Relaxed structures from a DFT study of interstitial H in amorphous In-Ga-Zn oxide (In:Ga:Zn = 3:1:2)

They can include metastable forms and reference structures, such as a clean host or a free molecule. Learned potentials proposed many of the starting structures, and made any amorphous part.

A periodic cell (Ga12HIn36O96Zn24, charge +1), relaxed in HSE06:
169
Lattice="12.8635 0 0 0 12.8635 0 0 0 12.8635" pbc="T T T"
In 9.869 7.783 0.034
Zn 3.098 5.872 0.205
Ga 11.973 9.94 0.17
In 3.685 12.26 0.201
O 6.459 1.455 0.297
O 12.005 7.988 0.338
Zn 4.159 8.805 0.281
O 6.111 8.832 0.333
O 10.087 9.782 0.263
In 12.785 4.586 0.418
O 10.927 3.329 0.514
O 1.405 3.227 0.68
O 1.23 6.355 0.741
O 4.454 4.15 0.759
O 2.991 10.325 0.816
O 3.5 1.294 0.985
Zn 8.32 1.372 1.209
In 6.338 6.823 1.224
In 6.895 10.646 1.217
O 7.945 3.483 1.286
O 4.215 7.083 1.252
In 9.628 4.784 1.401
O 8.463 12.059 1.409
O 8.516 6.832 1.483
O 0.081 0.633 1.64
O 5.277 11.913 1.585
O 0.024 10.473 1.714
Zn 11.566 2.036 1.785
Zn 1.81 1.809 1.92
O 11.58 5.447 2.026
In 5.448 1.057 2.096
In 12.648 7.297 2.214
Ga 1.769 10.157 2.187
O 9.932 1.117 2.57
Ga 4.455 4.288 2.568
O 7.721 9.436 2.674
O 6.071 5.319 2.831
Ga 8.842 7.989 2.939
O 10.665 8.155 2.853
O 1.757 8.478 2.957
Ga 9.248 12.259 3.013
O 3.022 5.173 3.219
In 3.426 7.209 3.193
O 7.211 1.435 3.326
O 4.872 2.671 3.291
In 7.373 3.541 3.342
In 12.635 12.172 3.289
O 12.067 2.925 3.489
O 9.468 4.042 3.488
O 1.775 11.525 3.462
O 10.759 11.458 3.656
O 2.059 2.076 3.766
O 0.158 6.579 4.126
O 5.149 7.792 4.075
Zn 10.959 9.549 4.12
In 11.446 4.957 4.205
O 8.028 11.837 4.333
In 10.298 2.135 4.41
O 8.031 7.311 4.409
Zn 7.446 9.952 4.529
Zn 1.694 5.316 4.601
Zn 3.712 1.899 4.676
Ga 0.575 2.32 4.753
O 12.474 0.661 4.925
In 6.382 6.183 4.909
Zn 7.441 0.624 5.134
Ga 2.601 11.558 5.1
O 3.982 12.777 5.085
O 6.698 4.109 5.203
In 1.133 8.257 5.216
O 12.556 9.687 5.2
O 9.345 9.627 5.29
O 0.431 4.183 5.413
O 2.726 6.885 5.369
O 10.43 6.175 5.609
O 2.811 9.758 5.605
O 9.342 0.879 5.732
Zn 9.562 11.619 5.753
In 4.518 8.571 5.933
O 10.718 3.436 6.002
O 6.223 9.71 5.987
In 9.024 7.804 6.219
O 4.307 2.439 6.489
O 1.221 2.007 6.604
O 5.24 6.673 6.669
O 1.747 11.915 6.724
O 7.927 6.056 6.761
Zn 11.75 6.707 6.844
In 6.312 3.123 6.933
In 0.002 0.157 7.046
O 6.57 0.871 6.952
Zn 11.854 9.815 6.999
In 4.507 0.23 7.058
In 9.501 4.776 7.133
O 0.611 7.359 7.129
O 11.171 11.651 7.134
Zn 3.261 6.367 7.24
In 12.489 3.53 7.278
O 8.405 11.454 7.447
Zn 9.813 1.704 7.493
O 10.652 8.32 7.515
In 2.699 2.857 7.84
O 8.403 3.076 7.751
O 11.71 1.678 7.949
O 3.425 8.367 7.938
In 6.814 10.132 7.877
In 2.442 10.274 7.883
O 4.461 11.183 7.904
O 11.44 5.165 8.055
O 7.826 8.365 8.249
In 6.61 6.458 8.281
O 3.14 4.833 8.39
Ga 7.489 0.16 8.533
O 0.409 9.768 8.506
Ga 9.924 11.672 8.532
O 3.523 1.071 8.748
O 6.151 4.275 8.66
Ga 0.297 7.941 8.855
O 9.284 0.469 9.005
O 0.935 3.408 9.005
O 6.6 11.586 9.317
O 0.302 12.664 9.336
O 9.145 6.019 9.381
In 9.714 8.312 9.422
Zn 7.552 3.105 9.546
O 6.758 1.307 9.847
O 1.615 7.108 9.837
O 10.387 10.445 9.793
Zn 2.187 12.815 9.824
In 12.615 1.882 9.906
O 5.312 6.562 9.872
O 2.834 10.929 9.944
Ga 4.791 11.172 9.852
Zn 4.568 4.734 9.962
Zn 1.598 5.047 9.962
O 11.693 7.518 9.976
In 3.795 7.948 9.982
O 10.96 3.306 10.102
Zn 12.387 10.866 10.054
Zn 4.823 1.396 10.203
In 11.114 5.39 10.171
O 5.316 9.438 10.244
O 2.103 1.686 10.998
O 4.885 3.074 11.109
In 8.144 5.832 11.18
O 8.501 8.073 11.216
O 4.755 12.493 11.239
O 8.159 3.636 11.271
O 0.005 5.347 11.331
O 2.976 4.978 11.354
Zn 6.916 9.281 11.35
O 0.241 9.61 11.497
Zn 6.911 0.199 11.62
H 1.887 1.024 11.683
In 10.039 2.436 11.659
Zn 2.035 10.281 11.664
O 12.074 1.435 11.811
In 0.678 7.42 11.771
O 2.849 8.383 11.778
O 7.457 11.116 12.005
O 8.962 0.794 12.184
O 9.987 5.787 12.249
O 1.67 12.287 12.224
In 3.121 3.051 12.343
O 11.6 11.663 12.269
O 6.563 5.644 12.421
In 9.486 11.627 12.374
In 6.391 3.529 12.612
Ga 12.853 0.055 12.705

A periodic cell (Ga12HIn36O96Zn24, charge -1), relaxed in r2SCAN:
169
Lattice="12.8635 0 0 0 12.8635 0 0 0 12.8635" pbc="T T T"
O 6.379 1.425 0.126
Ga 11.989 9.92 0.142
In 3.621 12.211 0.127
Zn 3.09 5.764 0.21
Zn 4.152 8.782 0.229
O 10.104 9.752 0.19
O 12.017 7.949 0.328
O 6.107 8.808 0.277
In 12.718 4.528 0.418
O 10.835 3.262 0.544
O 1.371 3.206 0.673
O 4.351 4.079 0.705
O 1.235 6.296 0.761
O 2.949 10.252 0.762
O 3.454 1.234 0.979
Zn 8.212 1.328 1.132
In 6.314 6.829 1.145
O 4.172 7.072 1.195
In 6.92 10.63 1.153
O 8.531 12.001 1.337
O 7.793 3.426 1.373
In 9.539 4.739 1.403
O 8.504 6.829 1.439
O 5.234 11.809 1.444
O 0.039 0.638 1.617
O 0.003 10.416 1.726
Zn 1.781 1.799 1.906
Zn 11.433 1.974 1.875
In 5.396 0.985 1.952
O 11.556 5.4 2.023
In 12.653 7.248 2.207
Ga 1.77 10.111 2.16
Ga 4.437 4.268 2.519
O 9.716 1.19 2.62
O 7.767 9.473 2.642
H 7.049 1.002 2.703
O 5.988 5.42 2.721
O 10.662 8.14 2.817
Ga 8.838 7.989 2.889
O 1.733 8.441 2.941
Ga 9.227 12.267 2.977
O 5.024 2.664 3.227
O 2.993 5.146 3.164
In 3.426 7.186 3.159
In 12.657 12.12 3.254
O 1.831 11.513 3.382
In 7.204 3.655 3.45
O 9.368 4.227 3.485
O 11.893 2.765 3.607
O 10.741 11.468 3.633
O 2.089 2.182 3.732
O 5.083 7.968 4.038
O 0.139 6.565 4.138
Zn 10.976 9.537 4.062
In 11.401 4.915 4.214
O 7.967 11.936 4.273
O 8.01 7.4 4.386
In 9.895 2.259 4.506
Zn 7.502 10.026 4.487
Zn 3.761 1.925 4.628
Zn 1.688 5.274 4.568
Ga 0.559 2.24 4.732
O 12.782 0.458 4.948
O 7.729 2.319 4.95
In 6.284 6.384 4.86
O 3.981 12.776 5.022
O 6.098 4.396 5.127
Ga 2.565 11.6 5.066
In 1.144 8.251 5.181
O 12.563 9.715 5.153
O 0.396 4.156 5.329
O 2.726 6.84 5.325
O 9.384 9.673 5.266
Zn 7.664 0.465 5.509
O 10.425 6.227 5.598
O 2.751 9.783 5.565
Zn 9.784 11.574 5.748
O 9.672 0.675 5.89
In 4.509 8.741 5.947
O 6.273 9.8 5.925
O 10.678 3.499 6.022
In 9.027 7.82 6.202
O 4.363 2.374 6.441
O 1.25 2.034 6.59
In 6.467 3.096 6.687
O 7.92 6.017 6.679
O 5.256 6.892 6.691
Zn 11.774 6.726 6.783
O 1.851 11.955 6.76
In 4.495 0.202 7.029
Zn 11.917 9.785 6.98
In 0.077 0.159 7.12
O 6.576 0.77 7.105
O 0.605 7.411 7.11
In 12.502 3.548 7.232
In 9.514 4.809 7.234
Zn 3.326 6.375 7.16
O 11.274 11.6 7.23
O 10.664 8.349 7.508
O 8.469 11.431 7.451
Zn 9.896 1.679 7.599
In 2.763 2.845 7.837
O 8.47 3.034 7.789
In 6.835 10.147 7.848
O 3.366 8.386 7.921
In 2.419 10.305 7.926
O 4.529 11.106 7.872
O 11.79 1.704 8.004
O 11.492 5.222 8.045
In 6.627 6.407 8.23
O 7.849 8.354 8.195
O 3.223 4.863 8.325
O 6.169 4.229 8.529
O 0.391 9.771 8.538
Ga 7.517 0.13 8.629
Ga 9.965 11.657 8.557
O 3.537 1.024 8.727
O 0.957 3.551 8.893
Ga 0.267 7.942 8.858
O 9.321 0.436 9.1
O 9.131 5.979 9.306
In 9.711 8.336 9.408
O 6.644 11.527 9.377
O 0.324 12.63 9.365
Zn 7.489 3.091 9.504
O 1.592 7.086 9.805
Ga 4.79 11.142 9.828
O 6.771 1.288 9.9
Zn 4.587 4.697 9.882
Zn 1.625 5.069 9.898
O 5.355 6.521 9.857
In 3.792 7.882 9.937
O 10.347 10.463 9.895
O 2.843 10.936 9.947
In 12.793 1.972 9.957
O 11.661 7.517 9.986
Zn 2.164 0.008 10.115
Zn 4.824 1.385 10.138
O 10.997 3.319 10.081
Zn 12.401 10.916 10.088
In 11.133 5.391 10.165
O 5.293 9.396 10.238
O 1.956 1.82 10.809
O 4.845 3.074 11.027
In 8.116 5.788 11.118
O 8.132 3.609 11.246
O 8.478 8.026 11.178
O 4.742 12.477 11.193
O 2.971 4.998 11.3
O 0.012 5.322 11.342
Zn 6.912 9.252 11.291
O 0.232 9.556 11.469
Zn 6.874 0.121 11.576
In 10.033 2.391 11.595
Zn 2.027 10.216 11.619
O 2.839 8.338 11.734
O 12.022 1.442 11.789
In 0.722 7.371 11.788
O 7.474 11.066 11.949
O 8.939 0.767 12.162
In 2.99 2.972 12.193
O 9.966 5.739 12.213
In 9.527 11.599 12.245
O 11.659 11.66 12.248
O 1.652 12.197 12.158
O 6.528 5.61 12.37
Ga 0.039 0.114 12.645
In 6.319 3.503 12.573
In 9.888 7.743 12.854

A periodic cell (Ga12HIn36O96Zn24, charge -1), relaxed in HSE06:
169
Lattice="12.8635 0 0 0 12.8635 0 0 0 12.8635" pbc="T T T"
In 9.876 7.751 0.008
O 6.386 1.45 0.125
Ga 11.982 9.925 0.148
In 3.618 12.217 0.123
Zn 3.074 5.766 0.208
Zn 4.144 8.781 0.23
O 10.101 9.751 0.194
O 12.007 7.954 0.329
O 6.107 8.81 0.291
In 12.723 4.536 0.41
O 10.847 3.266 0.548
O 1.379 3.227 0.662
O 4.36 4.077 0.695
O 1.217 6.31 0.744
O 2.956 10.264 0.771
O 3.458 1.232 0.973
Zn 8.212 1.365 1.149
In 6.309 6.82 1.123
O 4.174 7.069 1.195
In 6.901 10.63 1.169
O 7.792 3.452 1.376
In 9.551 4.743 1.404
O 8.485 6.845 1.443
O 5.237 11.832 1.428
O 8.51 11.996 1.375
O 0.039 0.645 1.619
O 0.01 10.418 1.724
In 5.397 1.005 1.93
Zn 1.788 1.819 1.898
Zn 11.431 1.98 1.889
O 11.566 5.388 2.021
In 12.636 7.24 2.196
Ga 1.771 10.109 2.163
Ga 4.448 4.275 2.505
O 9.711 1.196 2.634
H 7.031 1.006 2.719
O 5.989 5.429 2.712
O 7.733 9.476 2.658
O 10.637 8.14 2.805
Ga 8.813 7.997 2.895
O 1.741 8.439 2.937
Ga 9.23 12.279 2.998
O 5.023 2.672 3.216
O 3.009 5.154 3.157
In 3.42 7.187 3.152
In 12.663 12.13 3.247
In 7.215 3.671 3.448
O 1.817 11.496 3.399
O 9.376 4.225 3.473
O 11.887 2.768 3.62
O 10.754 11.473 3.62
O 2.084 2.189 3.73
O 5.057 7.965 4.048
O 0.14 6.56 4.111
Zn 10.972 9.537 4.051
In 11.408 4.908 4.21
O 7.988 11.941 4.301
O 8 7.391 4.395
In 9.89 2.27 4.511
Zn 1.683 5.271 4.548
Zn 7.496 10.037 4.506
Zn 3.762 1.918 4.621
Ga 0.558 2.239 4.731
In 6.266 6.399 4.843
O 12.788 0.46 4.94
O 7.729 2.333 4.943
O 6.145 4.418 5.124
Ga 2.554 11.586 5.08
O 3.956 12.774 5.054
In 1.145 8.233 5.178
O 12.552 9.662 5.155
O 0.392 4.154 5.331
O 2.716 6.829 5.322
O 9.379 9.655 5.26
Zn 7.673 0.487 5.52
O 10.434 6.207 5.584
O 2.753 9.771 5.568
Zn 9.782 11.572 5.742
O 9.677 0.685 5.881
In 4.503 8.742 5.95
O 6.254 9.803 5.943
O 10.678 3.489 6.026
In 9.044 7.8 6.188
O 4.375 2.384 6.432
O 1.247 2.034 6.586
In 6.468 3.112 6.681
O 7.951 6.027 6.716
O 5.26 6.897 6.677
Zn 11.764 6.708 6.796
O 1.804 11.92 6.754
In 4.508 0.215 7.035
Zn 11.915 9.771 6.98
In 0.067 0.157 7.112
O 6.576 0.773 7.113
O 0.602 7.39 7.101
In 12.504 3.535 7.228
In 9.518 4.794 7.226
Zn 3.33 6.377 7.16
O 11.275 11.594 7.213
O 8.471 11.425 7.437
O 10.656 8.326 7.498
Zn 9.9 1.672 7.599
In 2.761 2.841 7.818
O 8.471 3.035 7.784
In 6.869 10.136 7.841
O 3.372 8.399 7.93
In 2.424 10.313 7.933
O 4.503 11.136 7.884
O 11.799 1.7 8.005
O 11.483 5.192 8.039
In 6.616 6.413 8.218
O 7.848 8.348 8.211
O 3.22 4.844 8.305
O 6.183 4.237 8.514
O 0.409 9.749 8.523
Ga 9.965 11.642 8.54
Ga 7.512 0.12 8.631
O 3.544 1.049 8.712
Ga 0.288 7.926 8.844
O 0.956 3.54 8.887
O 9.315 0.415 9.082
O 9.167 5.978 9.342
In 9.722 8.314 9.403
O 6.644 11.506 9.358
O 0.321 12.626 9.36
Zn 7.489 3.085 9.502
O 5.324 6.53 9.816
O 1.596 7.082 9.812
O 10.381 10.422 9.83
Ga 4.788 11.139 9.825
O 6.773 1.274 9.904
Zn 4.582 4.7 9.866
Zn 1.628 5.063 9.894
In 3.794 7.906 9.941
In 12.802 1.964 9.954
O 11.678 7.501 9.96
O 2.837 10.933 9.951
Zn 2.154 0.001 10.12
Zn 4.822 1.387 10.14
O 11.012 3.316 10.104
In 11.146 5.381 10.149
Zn 12.402 10.886 10.05
O 5.284 9.406 10.275
O 1.962 1.815 10.813
O 4.85 3.081 11.023
In 8.154 5.781 11.137
O 8.139 3.609 11.242
O 8.497 8.025 11.181
O 4.732 12.476 11.188
O 2.961 4.982 11.303
O 12.86 5.333 11.346
Zn 6.925 9.262 11.308
O 0.219 9.563 11.476
Zn 6.876 0.13 11.59
In 10.055 2.393 11.61
Zn 2.019 10.215 11.625
O 2.832 8.338 11.731
O 12.033 1.433 11.776
In 0.701 7.377 11.777
O 7.486 11.082 11.975
O 8.963 0.785 12.201
In 2.991 2.979 12.18
O 1.648 12.196 12.172
O 6.542 5.616 12.349
O 9.965 5.747 12.257
In 9.517 11.623 12.341
O 11.632 11.67 12.295
Ga 0.033 0.109 12.649
In 6.323 3.516 12.56

A periodic cell (Ga12HIn36O96Zn24, charge -1), relaxed in r2SCAN:
169
Lattice="12.8635 0 0 0 12.8635 0 0 0 12.8635" pbc="T T T"
In 9.905 7.792 0.04
Ga 12.006 9.961 0.149
Zn 4.15 8.784 0.248
O 10.118 9.806 0.241
In 3.676 12.264 0.202
O 6.443 1.42 0.324
Zn 3.114 5.78 0.276
O 12.04 8.003 0.345
O 6.097 8.836 0.32
In 12.756 4.606 0.412
O 10.891 3.343 0.504
O 1.353 3.221 0.702
O 4.37 4.097 0.761
O 1.252 6.349 0.763
O 2.995 10.313 0.803
O 3.476 1.288 1.013
Zn 8.311 1.341 1.168
In 6.904 10.653 1.191
O 7.924 3.451 1.293
In 6.331 6.86 1.286
O 4.201 7.089 1.253
In 9.596 4.785 1.401
O 8.486 12.05 1.359
O 8.528 6.834 1.485
O 0.1 0.63 1.608
O 5.263 11.891 1.608
Zn 11.568 2.017 1.72
O 0.013 10.501 1.716
Zn 1.798 1.82 1.938
O 11.56 5.49 2.015
In 5.411 1.041 2.142
In 12.709 7.314 2.232
Ga 1.769 10.195 2.172
O 9.912 1.11 2.527
Ga 4.402 4.286 2.571
O 7.712 9.42 2.658
O 6.052 5.294 2.835
O 10.689 8.18 2.837
Ga 8.869 8 2.938
O 1.731 8.516 2.928
Ga 9.213 12.251 2.991
O 2.955 5.193 3.165
In 3.406 7.229 3.2
O 7.198 1.403 3.342
O 4.874 2.696 3.333
In 12.621 12.192 3.288
O 12.053 2.896 3.426
In 7.347 3.515 3.351
O 1.788 11.589 3.424
O 9.458 4.049 3.488
O 10.733 11.478 3.659
O 2.051 2.091 3.784
O 5.179 7.77 4.071
Zn 10.963 9.571 4.108
In 11.461 4.98 4.163
O 0.215 6.58 4.152
O 7.971 11.812 4.302
In 10.3 2.109 4.38
O 8.051 7.304 4.388
Zn 7.385 9.925 4.515
Zn 3.685 1.984 4.74
Ga 0.548 2.331 4.757
Zn 1.798 5.244 4.758
O 12.442 0.678 4.943
In 6.399 6.177 4.906
O 4.013 12.822 5.035
Zn 7.423 0.604 5.141
Ga 2.627 11.603 5.065
O 6.745 4.096 5.239
In 1.133 8.306 5.218
O 9.329 9.65 5.244
O 12.555 9.765 5.179
O 2.783 7.033 5.332
O 0.284 4.186 5.356
O 10.403 6.189 5.571
O 2.809 9.819 5.559
O 9.337 0.838 5.718
Zn 9.538 11.615 5.748
H 2.901 4.446 5.886
O 10.633 3.366 6.029
In 4.422 8.483 5.99
O 6.222 9.567 5.99
In 8.98 7.861 6.228
O 1.221 2.032 6.614
O 4.325 2.409 6.55
O 7.898 6.099 6.735
O 5.227 6.561 6.694
O 1.795 11.993 6.707
Zn 11.704 6.745 6.809
O 6.594 0.852 6.947
Zn 3.501 5.672 6.851
In 4.496 0.243 7.046
In 6.318 3.1 6.972
Zn 11.865 9.842 6.991
In 0.023 0.19 7.12
In 9.448 4.781 7.072
O 0.532 7.438 7.107
O 11.163 11.668 7.147
In 12.43 3.569 7.257
O 8.388 11.425 7.444
Zn 9.843 1.718 7.467
O 10.612 8.387 7.511
O 8.401 3.065 7.768
In 6.713 10.154 7.884
In 2.444 10.374 7.907
O 4.554 11.197 7.889
O 11.723 1.712 8.011
In 2.67 2.814 7.965
O 11.342 5.221 8.025
O 3.458 8.541 7.95
In 6.647 6.454 8.335
O 7.796 8.399 8.265
Ga 7.49 0.172 8.536
O 0.38 9.827 8.521
Ga 9.908 11.679 8.534
O 3.261 4.752 8.55
O 6.188 4.293 8.698
O 3.542 1.011 8.773
O 0.86 3.616 8.909
Ga 0.274 7.99 8.85
O 9.285 0.491 8.986
O 9.044 6.047 9.38
In 9.671 8.351 9.433
O 6.635 11.613 9.376
O 0.303 12.672 9.364
Zn 7.585 3.128 9.568
O 6.761 1.343 9.838
O 1.602 7.139 9.806
Zn 1.639 5.105 9.931
In 3.787 7.927 9.904
O 10.321 10.513 9.886
O 2.858 11.012 9.948
Ga 4.795 11.213 9.864
In 12.741 2.001 9.969
Zn 4.602 4.744 10.048
O 5.369 6.581 9.955
O 11.65 7.553 9.96
Zn 2.141 0.054 10.14
O 10.975 3.353 10.106
Zn 12.385 10.948 10.091
Zn 4.827 1.423 10.168
In 11.087 5.432 10.159
O 5.316 9.458 10.217
O 1.95 1.907 10.761
O 4.866 3.06 11.137
In 8.085 5.854 11.211
O 8.482 8.093 11.25
O 8.139 3.645 11.308
O 12.861 5.386 11.328
Zn 6.891 9.28 11.327
O 4.793 12.526 11.266
O 2.955 5.008 11.383
O 0.257 9.601 11.471
Zn 6.887 0.188 11.605
In 10.026 2.431 11.626
Zn 2.057 10.272 11.62
O 2.859 8.399 11.734
O 12.025 1.459 11.826
In 0.738 7.422 11.785
O 7.453 11.1 11.982
O 8.928 0.775 12.121
In 2.984 2.977 12.242
O 9.977 5.8 12.23
In 9.514 11.608 12.238
O 11.664 11.681 12.211
O 1.702 12.252 12.162
O 6.529 5.634 12.494
Ga 0.062 0.109 12.641
In 6.335 3.51 12.653

A periodic cell (Ga12HIn36O96Zn24, charge -1), relaxed in HSE06:
169
Lattice="12.8635 0 0 0 12.8635 0 0 0 12.8635" pbc="T T T"
In 9.895 7.803 0.072
Ga 12.001 9.967 0.154
In 3.67 12.271 0.198
O 6.451 1.45 0.322
Zn 3.097 5.777 0.279
O 12.034 8.01 0.347
Zn 4.141 8.787 0.254
O 6.095 8.844 0.335
O 10.116 9.808 0.256
In 12.755 4.611 0.398
O 10.9 3.344 0.511
O 1.363 3.249 0.694
O 1.233 6.359 0.74
O 4.382 4.099 0.753
O 3.007 10.328 0.819
O 3.475 1.29 0.998
Zn 8.307 1.374 1.194
In 6.883 10.658 1.211
O 7.919 3.488 1.295
In 6.321 6.847 1.253
O 4.203 7.087 1.255
In 9.607 4.788 1.406
O 8.464 12.052 1.398
O 8.497 6.848 1.494
O 0.102 0.635 1.605
O 5.268 11.923 1.595
Zn 11.569 2.019 1.733
O 0.026 10.5 1.711
Zn 1.803 1.841 1.929
O 11.57 5.477 2.016
In 5.411 1.068 2.115
In 12.704 7.305 2.217
Ga 1.773 10.189 2.177
O 9.909 1.113 2.538
Ga 4.409 4.292 2.559
O 7.685 9.434 2.676
O 6.047 5.304 2.832
O 10.656 8.171 2.819
Ga 8.835 8.01 2.946
O 1.741 8.506 2.919
Ga 9.224 12.258 3.011
O 2.969 5.204 3.156
In 3.408 7.231 3.202
O 7.188 1.435 3.338
O 4.859 2.694 3.315
In 7.346 3.539 3.347
In 12.631 12.199 3.276
O 12.041 2.891 3.444
O 1.777 11.568 3.441
O 9.454 4.047 3.485
O 10.751 11.474 3.636
O 2.044 2.111 3.778
O 0.218 6.574 4.125
O 5.158 7.771 4.091
Zn 10.957 9.563 4.09
In 11.485 4.98 4.156
O 7.985 11.822 4.316
In 10.28 2.133 4.371
O 8.038 7.302 4.403
Zn 7.377 9.94 4.537
Zn 3.682 1.975 4.732
Zn 1.805 5.229 4.745
Ga 0.546 2.321 4.759
O 12.475 0.658 4.938
In 6.385 6.188 4.899
Zn 7.434 0.617 5.137
Ga 2.609 11.589 5.083
O 3.981 12.819 5.07
O 6.746 4.116 5.233
In 1.129 8.279 5.22
O 9.322 9.634 5.239
O 12.537 9.7 5.181
O 2.778 7.025 5.333
O 0.282 4.179 5.359
O 10.412 6.162 5.553
O 2.802 9.806 5.564
O 9.347 0.846 5.698
Zn 9.543 11.608 5.749
H 2.915 4.426 5.882
O 10.639 3.344 6.032
In 4.412 8.488 5.997
O 6.197 9.583 6.007
In 8.99 7.844 6.22
O 4.341 2.414 6.541
O 1.218 2.028 6.613
O 5.236 6.569 6.684
O 1.757 11.961 6.711
O 7.921 6.099 6.763
Zn 11.685 6.727 6.829
Zn 3.505 5.676 6.85
O 6.595 0.863 6.95
In 6.32 3.115 6.962
In 9.45 4.759 7.03
Zn 11.863 9.825 6.992
In 0.016 0.185 7.117
In 4.508 0.257 7.054
O 0.526 7.406 7.1
O 11.164 11.659 7.134
In 12.433 3.554 7.256
O 8.385 11.418 7.435
Zn 9.846 1.711 7.459
O 10.6 8.361 7.5
O 8.399 3.067 7.753
In 2.67 2.816 7.937
In 6.731 10.148 7.884
In 2.451 10.383 7.915
O 4.543 11.225 7.902
O 11.733 1.706 8.012
O 11.323 5.184 8.012
O 3.467 8.562 7.962
In 6.636 6.46 8.325
O 7.79 8.392 8.277
Ga 7.488 0.168 8.535
O 3.258 4.733 8.536
O 0.4 9.801 8.503
Ga 9.905 11.662 8.518
O 6.199 4.3 8.682
O 3.547 1.041 8.762
Ga 0.299 7.971 8.835
O 0.862 3.601 8.902
O 9.283 0.472 8.965
O 9.088 6.067 9.429
In 9.682 8.33 9.433
O 6.638 11.601 9.362
O 0.299 12.664 9.36
Zn 7.583 3.127 9.562
O 6.768 1.333 9.845
O 1.611 7.135 9.814
O 10.36 10.464 9.811
Zn 1.646 5.098 9.928
O 5.34 6.587 9.915
O 11.67 7.535 9.929
In 3.793 7.953 9.911
O 2.858 11.014 9.949
Ga 4.798 11.213 9.864
In 12.749 1.994 9.967
Zn 4.596 4.747 10.035
Zn 2.134 0.052 10.14
O 10.992 3.352 10.129
In 11.099 5.424 10.137
Zn 12.382 10.915 10.052
Zn 4.829 1.424 10.171
O 5.317 9.469 10.246
O 1.947 1.895 10.779
O 4.872 3.067 11.136
In 8.129 5.853 11.235
O 8.151 3.649 11.301
O 12.845 5.396 11.328
O 8.503 8.099 11.262
Zn 6.909 9.295 11.347
O 4.787 12.526 11.265
O 2.949 4.994 11.386
O 0.242 9.606 11.474
Zn 6.894 0.198 11.618
In 10.045 2.436 11.639
Zn 2.046 10.273 11.618
O 2.855 8.409 11.729
O 12.032 1.452 11.814
In 0.716 7.427 11.771
O 7.468 11.119 12.013
O 8.95 0.798 12.165
In 2.986 2.981 12.232
O 1.697 12.243 12.173
O 9.979 5.811 12.285
O 11.636 11.691 12.254
In 9.507 11.64 12.353
O 6.538 5.641 12.463
Ga 0.057 0.104 12.639
In 6.342 3.525 12.637
